Relaxed surfaces of CuSbSe2 (Pnma)

Miller indices refer to the conventional cell with roughly a = 6.4 Å, b = 4.0 Å, c = 15.0 Å. A slab's termination, or an adsorbate's site, needn't be the most stable one. Unless it was free, the lattice is the bulk crystal's, which may come from another functional.

A (001) slab (4 Cu, 4 Sb and 8 Se atoms), relaxed in r2SCAN+rVV10:
16
Lattice="3.9752 0 0 0 6.3519 0 0 0 27.0101" pbc="T T F"
Se 2.981 2.45 7.087
Se 0.994 5.707 7.793
Cu 2.981 4.568 8.14
Sb 0.994 1.75 8.74
Sb 2.981 4.653 10.71
Se 2.981 0.818 11.224
Cu 0.994 1.544 12.357
Se 0.994 3.921 12.409
Se 0.994 0.745 14.601
Cu 0.994 4.72 14.653
Se 2.981 3.994 15.786
Sb 2.981 1.477 16.3
Sb 0.994 4.926 18.27
Cu 2.981 1.392 18.87
Se 0.994 2.531 19.217
Se 2.981 5.626 19.923

A (001) slab (4 Cu, 4 Sb and 8 Se atoms), relaxed in r2SCAN+rVV10:
16
Lattice="3.9752 0 0 0 6.3519 0 0 0 27.4178" pbc="T T F"
Sb 2.981 4.645 7.279
Se 2.981 0.772 7.659
Cu 0.994 1.456 8.769
Se 0.994 3.843 8.91
Se 0.994 0.759 11.066
Cu 0.994 4.73 11.134
Se 2.981 3.952 12.241
Sb 2.981 1.422 12.803
Sb 0.994 4.93 14.615
Se 0.994 2.4 15.177
Cu 2.981 1.622 16.284
Se 2.981 5.593 16.352
Se 2.981 2.509 18.508
Cu 2.981 4.896 18.649
Se 0.994 5.58 19.759
Sb 0.994 1.707 20.139

A (015) slab (20 Cu, 20 Sb and 40 Se atoms), relaxed in r2SCAN+rVV10:
80
Lattice="6.3519 0 0 0 24.8541 0 0 0 24.9587" pbc="T T F"
Se 5.543 1.503 7.013
Se 3.985 13.93 7.013
Se 0.839 11.578 7.511
Se 2.337 24.005 7.511
Se 4.063 7.253 7.747
Se 5.465 19.68 7.747
Sb 1.538 1.715 7.892
Sb 4.568 4.769 7.88
Sb 1.637 14.142 7.892
Sb 4.96 17.196 7.88
Se 0.804 4.819 8.092
Cu 4.951 12.092 8.086
Se 2.372 17.246 8.092
Cu 4.577 24.519 8.086
Cu 1.944 6.789 8.551
Cu 1.232 19.216 8.551
Se 3.954 10.611 9.599
Se 5.573 23.038 9.599
Se 0.745 8.338 9.83
Cu 4.705 8.28 9.758
Cu 4.823 20.707 9.758
Se 2.431 20.765 9.83
Sb 1.393 10.924 10.012
Sb 1.783 23.351 10.012
Sb 4.592 1.42 10.15
Sb 4.936 13.847 10.15
Cu 1.559 4.093 10.235
Cu 1.617 16.52 10.235
Se 3.944 4.049 10.444
Se 5.584 16.476 10.444
Se 0.838 1.735 10.584
Se 2.338 14.162 10.584
Se 3.981 7.592 11.935
Se 5.546 20.019 11.935
Se 0.837 5.263 12.223
Se 2.339 17.69 12.223
Cu 4.806 5.358 12.259
Cu 4.722 17.785 12.259
Sb 1.45 7.922 12.478
Sb 4.902 10.574 12.481
Sb 1.726 20.349 12.478
Sb 4.626 23.001 12.481
Cu 1.63 0.711 12.699
Se 4.013 0.806 12.736
Cu 1.546 13.138 12.699
Se 5.515 13.233 12.736
Se 2.37 10.904 13.024
Se 0.805 23.331 13.024
Se 4.014 4.334 14.375
Se 5.514 16.761 14.375
Se 0.768 2.02 14.515
Se 2.408 14.447 14.515
Cu 4.734 1.976 14.724
Cu 4.793 14.403 14.724
Sb 1.416 4.649 14.809
Sb 1.76 17.076 14.809
Sb 4.959 7.572 14.946
Sb 4.569 19.999 14.946
Se 5.607 10.158 15.129
Se 3.921 22.585 15.129
Cu 1.647 10.216 15.2
Cu 1.529 22.643 15.2
Se 2.397 7.885 15.359
Se 0.778 20.312 15.359
Cu 4.408 11.707 16.408
Cu 5.12 24.134 16.408
Se 3.98 1.25 16.867
Cu 1.401 6.404 16.873
Se 5.547 13.677 16.867
Cu 1.775 18.832 16.873
Sb 1.392 1.3 17.079
Sb 4.714 4.354 17.067
Sb 1.784 13.727 17.079
Sb 4.813 16.781 17.067
Se 2.289 11.244 17.212
Se 0.887 23.671 17.212
Se 5.513 6.918 17.447
Se 4.015 19.345 17.447
Se 2.367 4.566 17.945
Se 0.809 16.993 17.945

A (013) slab (16 Cu, 16 Sb and 32 Se atoms), relaxed in r2SCAN+rVV10:
64
Lattice="6.3519 0 0 0 19.1021 0 0 0 25.0589" pbc="T T F"
Se 5.482 2.029 7.038
Se 4.046 11.581 7.038
Sb 4.551 9.17 7.611
Sb 4.977 18.721 7.611
Se 5.516 5.807 7.846
Se 0.797 9.26 7.777
Se 4.012 15.358 7.846
Se 2.379 18.811 7.777
Cu 1.276 1.754 7.871
Cu 1.9 11.305 7.871
Sb 1.593 6.249 8.547
Sb 1.583 15.8 8.547
Se 2.423 3.611 8.728
Cu 4.827 3.635 8.663
Se 0.753 13.162 8.728
Cu 4.701 13.187 8.663
Cu 1.523 8.889 10.019
Cu 1.653 18.44 10.019
Se 3.924 8.911 10.236
Se 5.603 18.462 10.236
Sb 4.6 6.267 10.469
Sb 4.927 15.818 10.469
Se 5.581 3.189 10.906
Se 3.947 12.74 10.906
Se 0.794 6.777 11.095
Se 2.382 16.328 11.095
Sb 1.794 3.472 11.364
Sb 1.382 13.023 11.364
Cu 4.706 1.084 11.64
Cu 4.822 10.635 11.64
Se 2.34 0.924 11.742
Se 0.836 10.475 11.742
Se 4.012 6.521 13.317
Se 5.516 16.072 13.317
Cu 1.646 6.362 13.419
Cu 1.53 15.913 13.419
Sb 4.558 3.973 13.695
Sb 4.97 13.525 13.695
Se 5.558 0.668 13.964
Se 3.97 10.219 13.964
Se 0.771 4.256 14.153
Se 2.405 13.807 14.153
Sb 1.752 1.178 14.59
Sb 1.424 10.73 14.59
Se 0.749 8.085 14.823
Se 2.427 17.636 14.823
Cu 4.699 8.107 15.04
Cu 4.829 17.658 15.04
Se 3.929 3.835 16.331
Se 5.599 13.386 16.331
Cu 1.525 3.81 16.396
Cu 1.651 13.361 16.396
Sb 4.759 1.197 16.512
Sb 4.768 10.748 16.512
Se 0.836 1.638 17.213
Cu 5.076 5.691 17.187
Se 2.34 11.189 17.213
Cu 4.452 15.242 17.187
Se 3.973 7.736 17.282
Se 5.555 17.287 17.282
Sb 1.375 7.826 17.448
Sb 1.801 17.377 17.448
Se 0.87 5.416 18.021
Se 2.306 14.967 18.021

A (001) slab (8 Cu, 8 Sb and 16 Se atoms), relaxed in r2SCAN+rVV10 with the first 16 atoms held:
32
Lattice="3.9752 0 0 0 6.3519 0 0 0 41.9324" pbc="T T F"
Se 0.994 0.767 14.601
Cu 0.994 4.736 14.677
Se 2.981 3.965 15.782
Sb 2.981 1.429 16.343
Sb 0.994 4.922 18.128
Se 0.994 2.387 18.69
Cu 2.981 1.616 19.795
Se 2.981 5.585 19.87
Se 2.981 2.409 22.062
Cu 2.981 4.792 22.138
Se 0.994 5.563 23.243
Sb 0.994 1.746 23.805
Sb 2.981 4.605 25.589
Se 2.981 0.789 26.151
Cu 0.994 1.56 27.256
Se 0.994 3.943 27.331
Se 2.981 2.419 7.088
Se 0.994 5.675 7.811
Cu 2.981 4.534 8.146
Sb 0.994 1.725 8.744
Sb 2.981 4.639 10.719
Se 2.981 0.807 11.215
Cu 0.994 1.535 12.34
Se 0.994 3.91 12.421
Se 0.994 0.734 29.511
Cu 0.994 4.71 29.592
Se 2.981 3.983 30.717
Sb 2.981 1.463 31.213
Sb 0.994 4.901 33.188
Cu 2.981 1.358 33.786
Se 0.994 2.499 34.121
Se 2.981 5.595 34.844
